Relaxed point defects in Ag2SrSiS4 (I222)

Each is one defect in a periodic cell, named by the atoms that it adds and removes. Nearby atoms may have rearranged, and its site needn't be the most stable one. Unless it was free, the lattice is the bulk crystal's, which may come from another functional.

One interstitial H atom (Ag12HS24Si6Sr6, charge +1), loosely relaxed in r2SCAN+rVV10:
49
Lattice="0 7.5429 6.782 0 -7.5429 6.782 10.1129 -3.7715 3.391" pbc="T T T"
S 1.366 1.063 2.291
Sr 6.704 -3.778 3.405
Ag 3.368 -1.589 3.405
S 1.24 -1.192 4.66
S 8.024 -1.218 4.689
S 5.554 1.115 4.761
S 8.868 -4.962 5.516
S 2.117 2.545 5.543
S 2.085 -5.059 5.635
S 4.536 -2.634 5.552
Ag 0.015 5.3 6.738
Ag 6.739 -5.367 6.79
Si 3.319 -3.809 6.843
Ag 6.66 -2.291 6.802
Sr 3.391 -0.022 6.83
Ag 6.75 2.235 6.819
Si 3.36 3.746 6.801
Si 10.025 -3.835 6.858
Sr 10.077 0.072 6.855
S 8.833 -2.574 8.047
S 2.122 4.95 8.041
H 0.563 -5.925 8.117
S 4.608 -4.986 8.077
S 2.091 -2.625 8.099
S 4.595 2.576 8.069
S 7.961 -6.381 8.93
S 1.233 1.218 8.917
S 7.952 1.212 8.944
S 5.5 -8.758 8.973
S 5.502 -1.217 8.952
Ag 9.896 -8.776 9.865
Si 6.75 -7.571 10.223
Ag 10.105 -5.825 10.174
Sr 6.779 -3.784 10.227
Ag 10.082 -1.568 10.17
Ag 3.341 -1.513 10.162
Si 6.73 -0.008 10.193
Ag 3.359 1.564 10.21
Ag 3.586 -5.408 10.305
S 7.977 -1.176 11.454
S 1.237 -1.129 11.458
S 5.492 1.177 11.467
S 8.888 -4.967 12.314
S 4.573 -2.623 12.287
Ag 6.669 -2.224 13.541
Sr 10.106 0.005 13.472
Si 10.111 -3.752 13.554
Sr 3.465 -0.054 13.553
S 8.799 -2.601 14.773

One interstitial H atom (Ag12HS24Si6Sr6, charge -1), relaxed in r2SCAN+rVV10:
49
Lattice="0 7.5429 6.782 0 -7.5429 6.782 10.1129 -3.7715 3.391" pbc="T T T"
S 1.325 1.176 2.083
Sr 6.74 -3.767 3.406
Ag 3.362 -1.356 3.368
Si 0.029 0.054 3.355
S 1.219 -1.135 4.64
S 7.999 -1.128 4.636
S 5.419 1.138 4.713
S 2.113 -4.967 5.414
S 4.609 -2.544 5.42
S 8.945 -4.94 5.471
S 2.109 2.508 5.769
Ag 6.824 -5.203 6.64
Si 3.369 -3.767 6.63
Ag 0.061 5.237 6.702
Sr 3.362 -7.535 6.795
Sr 10.089 -7.55 6.795
Ag 0.05 -5.238 6.833
Ag 6.721 -2.156 6.761
Sr 3.373 -0.009 6.803
Ag 6.733 2.185 6.753
Si 3.371 3.755 6.948
S 4.651 -5.004 7.79
S 2.091 -2.546 7.821
S 8.923 -2.476 7.946
S 4.657 2.559 8.142
S 2.1 4.92 8.185
S 5.526 -8.694 8.931
S 5.457 -1.174 8.88
S 1.183 1.147 8.946
S 7.849 -6.191 8.955
S 7.961 1.171 8.97
Ag 10.005 -5.974 10.109
Ag 3.365 -1.931 10.127
Ag 3.367 1.417 10.129
Si 6.718 -7.493 10.2
Ag 3.36 -5.594 10.176
Sr 0.335 -3.783 10.19
H 3.582 -3.762 10.198
Sr 6.277 -3.772 10.203
Ag 10.003 -1.583 10.203
Si 0.034 -0.072 10.239
Si 6.716 -0.041 10.18
S 7.888 -1.304 11.435
S 1.356 -1.179 11.497
S 5.485 1.115 11.452
S 8.95 -5.114 12.441
S 4.621 -2.514 12.578
Ag 6.837 -2.319 13.666
S 8.932 -2.651 14.917

One interstitial H atom (Ag12HS24Si6Sr6, atomic moments summing to 0.7 μB), relaxed in r2SCAN+rVV10:
49
Lattice="0 7.5429 6.782 0 -7.5429 6.782 10.1129 -3.7715 3.391" pbc="T T T"
S 1.209 1.108 2.138
Ag 3.348 -1.569 3.422
Sr -0.001 -3.811 3.454
S 7.826 -1.333 4.693
S 1.225 -1.199 4.727
S 5.46 1.13 4.686
S 4.59 -2.621 5.522
S 8.879 -5.052 5.584
S 2.173 -5.027 5.587
S 2.157 2.528 5.558
Ag 0.052 -2.258 6.718
Sr 3.369 -7.58 6.839
Ag 6.719 -5.349 6.789
Si 3.384 -3.789 6.826
Si 10.088 -3.82 6.817
Sr 3.433 -0.009 6.813
Ag 0.018 2.208 6.781
Ag 6.749 2.246 6.756
Si 3.375 3.725 6.825
Ag 0.023 5.264 6.784
Ag 6.688 -2.303 6.851
S 4.623 -4.968 8.093
S 8.871 -2.608 8.061
S 2.273 -2.504 8.101
S 4.644 2.551 8.074
S 2.125 4.888 8.097
S 5.476 -8.794 8.915
S 7.903 -6.377 8.962
S 5.553 -1.238 8.966
S 1.237 1.194 8.983
S 7.979 1.173 8.951
Ag 10.03 -9.114 10.124
Si 6.688 -7.611 10.204
Ag 3.342 -6.029 10.16
Sr 6.732 -3.812 10.213
Si 0.028 -0.041 10.218
Si 6.784 -0.038 10.215
Ag 3.401 1.5 10.197
Sr 6.689 3.697 10.202
Ag 3.437 -1.553 10.251
H 10.109 -7.569 10.962
S 1.259 -1.254 11.451
S 8.023 -1.229 11.474
S 5.51 1.099 11.49
S 8.891 -4.969 12.329
S 4.606 -2.608 12.365
Sr 10.111 -7.583 13.476
Ag 6.786 -2.222 13.577
S 8.892 -2.665 14.91
